Relaxed surfaces of NaAg3Bi2Ni4V6O24 (I212121)

Miller indices refer to the conventional cell with roughly a = 12.4 Å, b = 12.4 Å, c = 12.6 Å. A slab's termination, or an adsorbate's site, needn't be the most stable one. Unless it was free, the lattice is the bulk crystal's, which may come from another functional.

A (110) slab (12 Ag, 8 Bi, 4 Na, 16 Ni, 96 O and 24 V atoms), relaxed in r2SCAN+U with the first 106 atoms held:
160
Lattice="10.7906 0 0 -3.4423 10.2268 0 0 0 34.6435" pbc="T T F"
V 4.544 0.611 11.691
V 4.538 4.493 11.701
Ag 8.139 5.782 11.788
Na -2.5 9.55 11.798
O 7.723 1.637 12.425
O 1.353 3.484 12.409
O -0.993 7.731 12.384
O 6.597 7.665 12.408
V 8.097 0.003 12.831
Bi 9.928 2.551 12.831
V 0.978 5.113 12.831
Bi 2.815 7.67 12.831
O 9.765 0.169 13.238
O 5.047 1.025 13.254
O 4.088 4.08 13.278
O -0.685 4.948 13.253
Ag 2.77 1.886 13.874
Na 6.293 3.232 13.865
V 6.365 7.057 13.972
V -0.745 8.289 13.961
O 7.267 5.633 14.139
O 1.978 5.761 14.078
O 3.666 9.574 14.081
O -1.677 9.694 14.084
O 4.653 6.747 14.221
O 0.97 8.603 14.214
O 8.56 3.112 14.843
O 0.448 2.006 14.867
Ni 5.396 0.01 15.012
Ni 3.685 5.112 15.023
Ni 9.057 5.113 15.017
Ni 7.344 10.223 15.012
O -1.273 7.122 15.171
O 6.891 8.218 15.181
O 6.372 1.666 15.776
O 2.696 3.488 15.828
O 8.995 0.531 15.889
O 0.062 4.581 15.893
O 3.684 0.65 15.958
O 5.391 4.447 15.955
V 8.077 1.95 16.063
V 0.984 3.17 16.072
Ag 1.05 6.999 16.173
Ag 4.575 8.343 16.174
O 8.03 5.282 16.793
O 3.328 6.121 16.789
O 2.305 9.225 16.781
O -2.406 10.053 16.778
V 2.696 0.001 17.213
Bi 4.537 2.562 17.213
V 6.368 5.11 17.213
Bi 8.207 7.67 17.213
O 0.773 2.573 17.644
O 8.295 2.552 17.636
O 6 6.74 17.632
O -0.382 8.599 17.648
Ag 9.854 0.673 18.252
Ag -0.787 4.442 18.251
V 2.826 5.722 18.362
V 2.804 9.616 18.354
O 2.997 1.144 18.467
O 6.05 3.974 18.47
O 1.189 6.14 18.536
O 4.435 9.192 18.532
O 6.001 1.113 18.597
O 3.102 4.016 18.65
O -1.645 6.598 19.244
O 7.269 8.737 19.255
Ni 1.843 2.562 19.413
Ni 7.225 2.569 19.402
Ni 0.111 7.667 19.413
Ni 5.512 7.66 19.409
O 3.774 6.55 19.582
O 1.871 8.737 19.558
O 0.609 1.109 20.212
O 8.466 4.008 20.205
O 8.384 1.158 20.348
O 0.67 3.974 20.345
O 6.576 6.13 20.286
O -0.955 9.175 20.341
V 8.213 5.729 20.454
V -2.584 9.61 20.464
Ag 4.46 0.672 20.551
Na 4.611 4.44 20.561
O 6.118 2.621 21.147
O 2.917 2.556 21.171
O 0.601 6.754 21.188
O 5.022 8.601 21.172
V 8.089 0.003 21.594
Bi 9.926 2.56 21.594
V 0.975 5.12 21.594
Bi 2.806 7.668 21.594
O 2.643 5.287 22.001
O 8.716 6.143 22.017
O -3.034 9.197 22.041
O 2.984 10.065 22.016
Ag 6.439 7.004 22.637
Na -0.829 8.349 22.628
V 2.685 1.947 22.735
V 6.366 3.179 22.724
O 9.089 0.651 22.841
O -0.013 4.465 22.844
O 5.434 4.585 22.847
O 3.588 0.524 22.902
O 0.974 1.638 22.984
O 8.081 3.493 22.977
O -0.171 0.612 8.032
Ag 8.431 2.547 8
Ag 0.614 2.584 7.986
O 9.226 4.519 8.039
V 9.953 0.479 9.579
O 8.326 1.107 9.622
O 0.725 4.018 9.616
V -0.888 4.666 9.576
O -0.89 6.345 9.928
O 6.58 9.049 10.001
O 5.542 1.415 10.621
O 3.532 3.679 10.643
Ni 7.194 2.488 10.722
Ni 1.879 2.605 10.719
O 0.123 1.381 10.772
O 8.951 3.727 10.772
Ni 0.181 7.614 10.853
Ni 5.475 7.738 10.853
O 2.874 1.011 11.409
O 4.333 6.265 11.419
O 1.329 9.071 11.421
O 6.2 4.046 11.483
O 1.33 6.241 11.597
O 4.301 9.108 11.592
O 1.397 8.193 23.647
Ni 9.032 5.144 23.669
O 4.202 7.159 23.656
Ni -3.402 10.204 23.681
Ni 3.669 5.143 23.779
Ni 1.941 10.201 23.788
O 5.788 2.015 23.929
O 3.258 3.109 23.935
O 1.888 5.627 24.599
O 3.733 9.721 24.602
O 7.438 5.806 24.707
O -0.83 6.674 24.652
O 6.46 8.732 24.746
O -1.796 9.51 24.683
V 0.942 6.981 24.845
V 4.681 8.375 24.856
O 4.437 0.199 25.607
O 4.633 4.921 25.586
Bi 4.534 2.562 25.667
Bi -2.576 7.68 25.847
V 2.67 0.018 25.968
V 6.393 5.094 25.986
O 2.302 1.594 26.316
O 6.735 3.512 26.356
O 1.205 7.478 26.419
O 4.382 7.873 26.42
Ag 3.075 6.046 26.868
Ag 2.525 9.288 26.896
O 6.727 6.131 27.23
O -1.132 9.219 27.219

A (110) slab (12 Ag, 8 Bi, 4 Na, 16 Ni, 96 O and 24 V atoms), relaxed in r2SCAN+U with the first 102 atoms held:
160
Lattice="10.7906 0 0 -3.4423 10.2268 0 0 0 34.0355" pbc="T T F"
O 2.928 2.548 11.8
O 6.129 2.613 11.776
O 0.612 6.746 11.817
O 5.032 8.593 11.801
Bi -0.853 2.552 12.223
V 0.986 5.113 12.223
Bi 2.817 7.661 12.223
V 4.657 10.222 12.223
O 2.654 5.279 12.63
O -2.064 6.135 12.646
O 2.994 10.058 12.645
O -3.023 9.19 12.67
Ag 6.449 6.996 13.266
Na -0.818 8.341 13.257
V 2.696 1.94 13.364
V 6.377 3.171 13.353
O 3.598 0.516 13.531
O 9.1 0.643 13.47
O -0.002 4.457 13.473
O 5.445 4.577 13.476
O 0.984 1.63 13.613
O 8.092 3.486 13.606
O 1.449 8.221 14.235
O 4.128 7.115 14.259
Ni -1.715 5.119 14.404
Ni 3.675 5.106 14.404
Ni -3.426 10.222 14.415
Ni 1.946 10.222 14.409
O 5.848 2.005 14.563
O 3.222 3.101 14.573
O -0.739 6.776 15.168
O 6.376 8.598 15.22
O 1.884 5.641 15.281
O -1.72 9.557 15.347
O 3.741 9.691 15.285
O 7.364 5.76 15.35
V 0.966 7.059 15.455
V 4.663 8.279 15.464
Ag 8.172 1.882 15.565
Ag 0.906 3.226 15.566
O 4.361 0.164 16.185
O 10.45 1.003 16.181
O -1.364 4.108 16.173
O 4.716 4.936 16.17
Bi 4.538 2.553 16.605
V 6.376 5.11 16.605
Bi -2.574 7.672 16.605
V -0.744 10.22 16.605
O 2.331 1.623 17.024
O 6.74 3.482 17.04
O 1.184 7.662 17.028
O 4.452 7.682 17.036
Ag 2.743 5.783 17.644
Ag 2.892 9.552 17.643
V -0.865 4.498 17.746
V 9.948 0.605 17.754
O 8.311 1.023 17.928
O 0.767 4.075 17.924
O 6.676 6.254 17.859
O -1.061 9.083 17.862
O -1.11 6.223 17.989
O 6.782 9.125 18.042
O 5.477 1.481 18.636
O 3.601 3.62 18.647
Ni 1.843 2.542 18.801
Ni 7.233 2.55 18.805
Ni 0.114 7.678 18.794
Ni 5.523 7.672 18.805
O 0.105 1.433 18.974
O 8.993 3.62 18.95
O 4.288 6.219 19.604
O 1.355 9.117 19.597
O 2.907 1.013 19.678
O 6.167 4.058 19.733
O 1.273 6.267 19.74
O 4.349 9.084 19.737
V 4.544 0.611 19.846
V 4.538 4.493 19.856
Ag 8.139 5.782 19.943
Na -2.5 9.55 19.953
O -0.993 7.731 20.539
O 7.723 1.637 20.58
O 1.353 3.484 20.564
O 6.597 7.665 20.563
V 8.097 0.003 20.986
Bi 9.928 2.551 20.986
V 0.978 5.113 20.986
Bi 2.815 7.67 20.986
O 9.765 0.169 21.393
O 5.047 1.025 21.409
O 4.088 4.08 21.433
O -0.685 4.948 21.408
Ag 2.77 1.886 22.029
Na 6.293 3.232 22.02
V 6.365 7.057 22.127
V -0.745 8.289 22.116
O 1.978 5.761 22.233
O 3.666 9.574 22.236
O -1.677 9.694 22.239
O 7.267 5.633 22.294
O 4.653 6.747 22.376
O 0.97 8.603 22.369
O 3.567 6.008 7.619
O 2.079 9.339 7.617
Ag 9.53 0.313 8.934
Ag -0.442 4.776 8.918
V 2.837 5.721 9.004
O 1.177 6.308 9.019
O 4.44 9.028 9.035
V 2.793 9.634 9.006
O 6.197 1.163 9.295
O 2.922 3.989 9.353
O -1.571 6.563 9.979
O 7.203 8.76 10.003
Ni 5.462 7.644 10.075
Ni 0.165 7.663 10.077
Ni 7.232 2.443 10.2
Ni 1.87 2.679 10.197
O 3.782 6.536 10.328
O 1.845 8.779 10.317
O 0.628 1.169 10.68
O 8.48 3.937 10.674
O 6.584 6.091 10.773
O -0.947 9.195 10.837
Ag 4.436 0.694 11.012
O 8.476 1.141 10.967
O 0.607 3.976 10.964
V 8.227 5.708 11.043
V -2.586 9.622 11.057
Na 4.518 4.439 11.197
O 0.513 2.043 22.979
O 8.543 3.072 22.977
Ni 5.381 0.05 23.052
Ni 3.705 5.063 23.065
Ni 0.032 0.076 23.229
Ni 9.031 5.031 23.238
O -1.325 7.121 23.337
O 6.943 8.221 23.342
O 6.28 1.586 24.03
O 3.799 0.676 24.084
O 2.811 3.585 24.126
O 5.308 4.404 24.058
O 9.045 0.485 24.168
O 0.032 4.621 24.164
V 8.066 1.921 24.256
V 1.016 3.194 24.262
O 7.933 5.403 24.947
O -2.29 9.941 24.922
Ag 0.455 6.502 25.075
Bi -2.574 7.673 25.086
Ag 5.17 8.83 25.07
Bi 4.554 2.561 25.241
V 6.223 5.219 25.354
V -0.589 10.111 25.37
O 0.837 2.512 25.68
O 8.204 2.597 25.684
O 5.733 6.826 25.653
O -0.137 8.489 25.689
O 3.177 0.897 26.622
O 5.873 4.213 26.61

A (011) slab (12 Ag, 8 Bi, 4 Na, 16 Ni, 96 O and 24 V atoms), relaxed in r2SCAN+U with the first 80 atoms held:
160
Lattice="10.7906 0 0 3.6688 10.1478 0 0 0 31.8242" pbc="T T F"
O 10.345 8.709 11.827
O 9.798 1.62 11.903
O 13.349 8.806 11.919
O 6.597 1.608 11.972
O 11.761 3.64 12.072
O 8.385 6.586 12.113
Ag 6.412 8.286 12.126
Bi 2.815 1.976 12.181
V 10.046 3.264 12.216
V 10.044 7.049 12.182
O 4.288 0.05 12.737
O 1.273 0.192 12.764
O 2.305 6.171 12.83
O 6.891 4.281 12.893
Ag 8.139 0.123 13.286
V 6.365 2.652 13.286
Ag 4.575 5.202 13.286
V 2.804 7.726 13.286
O 4.653 2.711 13.678
O 4.435 7.666 13.741
O 9.517 3.72 13.834
O 10.409 6.604 13.807
V 0.978 0.686 14.389
Ag 11.841 4.523 14.446
Bi 8.207 5.76 14.39
V 8.207 9.546 14.355
O 1.978 2.089 14.458
O 7.269 8.061 14.499
O 7.267 2.079 14.599
O 10.105 0.968 14.744
O 12.662 8.323 14.652
O 9.836 9.22 14.668
O 6 5.653 15.405
O 4.088 0.552 15.506
Ni 3.685 2.579 15.495
Ni 9.057 2.574 15.491
O 3.328 4.613 15.515
Ni 5.512 7.651 15.507
Ni 10.902 7.658 15.503
O 5.022 9.648 15.583
O 8.03 4.193 16.241
O 9.146 6.973 16.341
O 10.852 3.063 16.392
O 11.98 6.131 16.379
Na 6.293 0.63 16.535
O 5.391 3.048 16.539
V 6.368 4.469 16.601
O 3.774 7.241 16.552
Bi 13.597 9.542 16.601
V 2.826 5.77 16.652
O 8.56 1.415 17.132
O 11.391 8.73 17.186
O 2.696 2.455 17.304
O 6.576 7.637 17.27
V 0.984 2.505 17.701
Ag 10.003 5.029 17.701
V 8.213 7.579 17.701
Ag 6.439 10.108 17.701
O 0.448 0.878 18.099
O 8.716 9.138 18.132
O 6.05 4.982 18.217
O 3.102 5.158 18.271
V 8.077 1.882 18.751
Bi 4.537 3.184 18.801
V 11.766 8.257 18.802
O 6.372 1.491 18.85
Na 4.611 7.022 18.868
O 13.434 8.692 18.863
O 8.295 3.545 19.023
O 11.564 3.562 19.01
O 8.466 6.496 19.062
O 11.46 6.601 19.161
O 3.684 1.137 19.82
O 8.995 1.017 19.888
Ni 1.843 5.084 19.911
Ni 7.225 5.078 19.9
O 5.434 9.07 19.896
Ni 3.665 10.138 19.907
Ni 9.065 10.144 19.896
O 10.777 9.006 19.998
O 8.349 0.075 7.048
O 5.477 0.54 7.029
O 3.986 9.733 7.166
O 7.609 8.088 7.485
Ag 6.796 10.127 7.504
O 2.326 1.986 7.734
V 9.913 0.434 7.811
V 6.857 0.804 7.819
O 10.385 2.142 8.029
O 7.195 2.456 7.95
Bi 6.479 4.77 7.991
Na 2.896 5.385 7.963
O 4.378 3.696 8.307
O 5.096 6.402 8.413
O 10.148 7.575 8.592
V 1.196 2.467 8.809
V 8.429 7.66 8.848
Ag 10.098 5.08 9.062
O 12.152 4.169 9.163
O 7.882 5.922 9.254
O 6.84 0.164 9.49
O 13.329 10.118 9.466
V 4.664 3.247 9.904
O 6.326 3.859 10.018
O 2.872 6.621 9.975
V 4.585 7.031 9.963
Bi 11.796 8.431 9.984
O 4.799 8.684 10.143
O 8.111 8.723 10.119
O 1.355 1.52 10.242
Na 8.095 2.084 10.23
O 4.406 1.602 10.265
Ni 5.481 0.074 11.039
O 3.587 3.982 11.038
Ni 1.918 5.148 11.038
O 11.026 6.267 11.038
Ni 0.126 0.057 11.053
O 9.089 4.064 11.069
Ni 7.336 5.19 11.121
O 5.518 6.229 11.153
O 2.975 3.545 20.644
O 6.107 6.598 20.685
O 6.02 3.627 20.806
Ag 9.926 3.212 20.87
O 8.096 8.619 20.909
O 1.022 1.396 21.022
V 2.692 1.884 21.017
Bi 9.805 7.039 21.035
V 6.384 8.239 21.02
O 2.901 6.686 21.061
O 5.861 0.94 21.6
O 11.473 5.001 21.608
O 8.353 5.18 21.577
O 13.88 9.449 21.766
Ag 4.544 5.186 21.898
V 6.49 2.46 22.056
V 13.326 7.839 22.254
O 8.152 2.403 22.361
O 3.164 1.543 22.622
O 11.65 7.794 22.591
O 5.84 8.622 22.626
Bi 0.619 0.538 23.203
V 11.881 4.466 23.206
V 8.032 5.566 23.254
O 8.998 6.993 23.327
O 11.135 2.879 23.443
Ag 9.509 9.924 23.385
O 5.737 2.906 23.547
O 2.807 4.358 23.469
O 6.362 5.852 23.628
Ni 3.922 2.908 23.703
O 3.396 7.561 23.725
Ni 5.211 7.255 23.78
Ni 9.221 2.634 24.005
O 8.616 4.41 24.298
O 11.305 5.54 24.317
Ni 10.658 7.358 24.339
O 9.8 0.889 24.489
Ag 11.817 9.948 24.967
O 10.077 8.91 25.144

A (100) slab (12 Ag, 8 Bi, 4 Na, 16 Ni, 96 O and 24 V atoms), relaxed in r2SCAN+U with the first 78 atoms held:
160
Lattice="12.3882 0 0 0 12.593 0 0 0 29.2348" pbc="T T F"
V 6.194 3.148 11.669
V 0 9.445 11.669
O 9.878 2.678 11.974
O 2.51 3.618 11.974
O 8.703 8.974 11.969
O 3.685 9.915 11.969
O 8.115 0.461 12.553
O 4.273 5.836 12.553
O 10.48 6.761 12.581
O 1.909 12.129 12.581
O 5.515 1.898 12.7
O 6.873 4.398 12.7
O 0.68 8.187 12.694
O 11.709 10.703 12.694
Ni 6.202 0.005 13.149
Ni 6.186 6.291 13.149
Ni 12.38 0.005 13.16
Bi 3.097 1.575 13.155
V 9.291 1.569 13.155
V 3.097 4.727 13.155
Bi 9.291 4.722 13.155
Ni 0.008 6.291 13.16
Bi 3.097 7.865 13.155
V 9.291 7.87 13.155
V 3.097 11.019 13.155
Bi 9.291 11.025 13.155
O 0.679 1.898 13.609
O 11.709 4.398 13.609
O 5.515 8.187 13.615
O 6.874 10.703 13.615
O 8.103 6.761 13.729
O 4.285 12.129 13.729
O 10.468 0.461 13.757
O 1.921 5.836 13.757
O 8.704 2.678 14.335
O 3.684 3.618 14.335
O 9.879 8.974 14.341
O 2.509 9.915 14.341
V 0 3.148 14.641
V 6.194 9.445 14.64
Ag 6.194 3.148 14.785
Ag 0 9.445 14.779
O 6.83 0.616 15.018
O 5.558 5.68 15.018
O 11.818 6.894 15.051
O 0.57 11.995 15.051
O 2.631 1.256 15.577
O 11.164 2.519 15.628
O 1.224 3.778 15.628
O 9.757 5.041 15.577
O 3.504 7.522 15.594
O 7.432 8.837 15.626
O 4.956 10.053 15.626
O 8.885 11.368 15.594
V 1.597 0 16.254
Ag 4.724 0 16.254
V 7.819 0 16.254
Na 10.927 0 16.254
Ni 9.302 3.14 16.251
Ni 3.086 3.156 16.251
Na 1.461 6.297 16.254
V 4.569 6.297 16.254
Ag 7.664 6.297 16.254
V 10.791 6.297 16.254
Ni 3.086 9.437 16.257
Ni 9.302 9.453 16.257
O 8.885 1.225 16.914
O 4.956 2.54 16.882
O 7.432 3.756 16.882
O 3.504 5.071 16.914
O 9.757 7.552 16.931
O 1.224 8.815 16.88
O 11.164 10.074 16.88
O 2.631 11.337 16.931
O 0.57 0.598 17.457
O 11.818 5.699 17.457
O 5.558 6.913 17.49
O 6.83 11.977 17.49
O 6.468 8.085 7.557
O 5.92 10.804 7.557
V 6.194 9.445 8.432
Ag 6.194 3.148 8.53
Ag 0 9.445 8.558
O 5.288 1.12 8.827
O 7.1 5.177 8.827
O 0.738 7.134 8.854
O 11.65 11.755 8.854
Na 5.106 6.681 9.041
Ag 11.025 6.934 9.037
Ag 1.363 11.956 9.037
Na 7.283 12.209 9.041
O 9.804 1.274 9.425
O 2.584 5.022 9.425
O 8.997 7.333 9.447
O 3.392 11.557 9.447
O 4.79 8.943 9.48
O 7.598 9.947 9.48
V 4.422 0.27 9.999
V 7.967 6.027 9.999
V 1.617 6.299 10.083
Ni 9.23 9.268 10.099
Ni 3.158 9.621 10.099
V 10.771 12.591 10.083
Ni 9.175 2.917 10.187
Ni 3.213 3.38 10.187
O 7.373 2.473 10.678
O 5.015 3.823 10.678
O 11.136 8.901 10.682
O 1.252 9.988 10.682
O 3.344 1.482 10.761
O 9.044 4.814 10.761
O 2.664 7.476 10.83
O 9.724 11.414 10.83
O 6.894 6.657 11.151
O 5.494 12.232 11.151
O 11.825 0.682 11.261
O 0.563 5.614 11.261
Ag 6.194 9.445 11.349
Ag 0 3.148 11.416
Ag 0 3.148 17.74
Ag 6.194 9.445 17.719
V 0 9.445 17.847
V 6.194 3.148 17.866
O 2.596 2.691 18.227
O 9.792 3.606 18.227
O 3.778 9.052 18.175
O 8.61 9.838 18.175
O 6.886 1.936 18.901
O 5.502 4.361 18.901
O 2.007 6.753 18.882
O 11.743 8.173 18.892
O 0.645 10.717 18.892
O 10.381 12.136 18.882
O 4.38 0.348 18.969
O 8.009 5.949 18.969
Ni 6.307 0.139 19.196
Ni 12.34 0.062 19.244
Ni 0.049 6.234 19.244
Ni 6.081 6.158 19.196
Bi 9.574 7.911 19.207
Bi 2.815 10.979 19.207
Bi 9.355 1.687 19.303
Bi 3.033 4.609 19.303
V 3.14 1.508 19.441
V 9.248 4.789 19.441
V 3.246 7.885 19.407
V 9.143 11.005 19.407
O 11.564 1.819 19.721
O 0.824 4.478 19.721
O 1.87 0.356 19.874
O 10.518 5.94 19.874
O 4.489 6.882 20.04
O 7.899 12.007 20.04
O 2.634 8.936 20.53
O 9.754 9.954 20.53
O 3.697 2.496 20.601
O 8.691 3.801 20.601
V 0 3.148 20.794
O 1.135 2.478 21.711
O 11.254 3.819 21.711

A (101) slab (12 Ag, 8 Bi, 4 Na, 16 Ni, 96 O and 24 V atoms), relaxed in r2SCAN+U with the first 80 atoms held:
160
Lattice="10.7906 0 0 -3.6795 10.1439 0 0 0 31.8603" pbc="T T F"
O 6.199 8.438 11.845
O 7.33 5.712 11.972
O -0.659 6.532 11.981
O -1.801 9.523 12.025
Ag 8.13 1.865 12.14
O 1.911 5.396 12.101
O 3.542 9.58 12.13
Bi 0.972 3.101 12.198
V 0.978 6.879 12.242
V 4.531 8.17 12.194
O -0.344 1.07 12.748
O -1.235 3.932 12.79
O 4.526 0.04 12.903
O 4.745 5.015 12.853
Ag 4.606 2.541 13.301
V 6.382 5.075 13.301
Na -2.624 7.62 13.301
V -0.869 10.124 13.301
O 2.282 1.613 13.7
O 6.884 3.516 13.75
O 4.225 7.668 13.813
O 1.231 7.53 13.855
V 9.92 0.61 14.36
V -0.867 4.39 14.409
Bi 2.691 9.46 14.405
O 8.209 0.981 14.502
O 0.795 3.942 14.472
Ag 2.768 5.624 14.463
O 6.658 6.183 14.631
O -1.117 9.043 14.578
O 6.473 9.097 14.622
O -1.185 6.049 14.758
O 5.534 1.354 15.427
O 0.032 1.472 15.505
Ni 1.822 2.492 15.513
Ni 7.241 2.498 15.51
O 3.617 3.517 15.531
Ni -0.01 7.562 15.502
Ni 5.399 7.575 15.502
O 8.947 3.638 15.616
O 1.149 9.09 16.245
O 1.06 6.045 16.406
O 4.328 6.042 16.384
O 4.164 8.997 16.355
O 2.87 1.052 16.544
O 6.252 4.012 16.508
V 4.534 0.604 16.614
Bi 8.092 5.674 16.61
Ag -2.775 9.51 16.561
V 4.539 4.382 16.66
O 6.552 7.472 17.203
O -1.234 7.6 17.165
O 7.643 1.511 17.281
O 1.325 3.35 17.329
Na 9.849 2.444 17.719
V 0.842 4.989 17.719
Ag 2.619 7.524 17.719
V 4.414 10.084 17.719
O -0.863 4.884 18.108
O 9.723 0.053 18.156
O 4.908 1.06 18.234
O 4.004 3.928 18.273
Bi 2.693 1.894 18.827
V 6.252 6.964 18.823
V -0.989 8.258 18.777
Ag 6.326 3.13 18.876
O 7.24 5.553 18.894
O -1.921 9.741 18.93
O 1.76 5.554 19.032
O 0.643 8.625 19.053
O 3.477 9.479 19.082
O 4.592 6.676 19.193
O 0.488 2.004 19.822
Ni -0.002 0.011 19.927
Ni 5.399 0.011 19.935
O 8.603 3.028 19.932
Ni 3.551 5.065 19.935
Ni 8.951 5.059 19.924
O -1.488 7.096 19.907
O 6.616 8.16 20.011
O 0.484 0.076 6.962
O -2.544 7.411 7.066
O 8.738 4.666 7.197
O 8.344 0.679 7.49
Ag 9.981 2.128 7.5
O 0.804 3.543 7.77
V -2.424 9.081 7.798
V -1.683 6.075 7.856
O -0.762 9.411 7.878
Bi 4.883 0.663 7.99
Ag 4.204 4.263 7.963
O 0.093 6.202 8.102
O 3.128 2.226 8.32
O 5.951 2.504 8.411
O 4.965 8.264 8.656
V 0.888 4.762 8.853
V 4.541 9.934 8.876
O 2.53 5.201 9.225
Na 2.725 7.483 9.21
O 2.739 9.848 9.268
O 8.538 6.132 9.495
O -3.096 8.894 9.456
V 2.813 1.802 9.927
O 3.964 0.46 10.03
V 6.344 3.182 9.987
Bi 6.399 7.02 9.981
O 9.121 0.449 10.147
O 5.397 4.666 10.07
O 7.966 3.533 10.176
Ag -0.81 8.266 10.161
O 1.183 1.474 10.303
O 0.039 4.304 10.285
O 4.119 6.995 11.037
O 3.138 3.057 11.071
Ni -1.75 4.99 11.096
Ni 3.654 5.028 11.08
O 1.457 8.03 11.085
Ni -3.596 10.099 11.057
Ni 1.867 10.084 11.132
O 5.902 2.016 11.153
O 2.515 3.458 20.687
O 3.635 0.677 20.814
O 6.448 1.556 20.789
O 9.023 0.382 20.935
Ag 0.891 6.986 20.902
V 0.845 3.185 21.027
O -0.157 4.608 21.034
Bi 4.43 8.378 21.05
V 8.097 1.863 21.051
O 5.407 4.576 21.083
O 3.09 6.125 21.636
O 2.198 9.112 21.602
O -2.633 10.066 21.634
O 8.079 5.349 21.775
Na 4.563 2.526 22
V -0.979 9.996 22.059
V 6.37 5.31 22.26
O -0.471 8.417 22.396
O 0.634 2.628 22.629
O 5.762 6.873 22.612
O 8.327 2.492 22.659
Bi -1.121 4.696 23.206
V 2.725 5.56 23.235
O 4.126 9.134 23.348
V 2.458 9.566 23.277
Ag 7.054 9.67 23.404
O 2.916 0.781 23.499
O 3.171 3.905 23.495
O 0.979 5.746 23.469
O 5.852 1.094 23.637
O 6.377 4.357 23.698
Ni 2.127 2.408 23.757
Ni 6.874 2.587 23.849
Ni 0.103 7.466 24.026
O 3.546 6.462 24.348
Ni 5.035 7.692 24.348
O 1.57 8.635 24.332
O -1.347 6.326 24.498
Ag 7.858 7.504 24.973
O 6.288 8.783 25.151
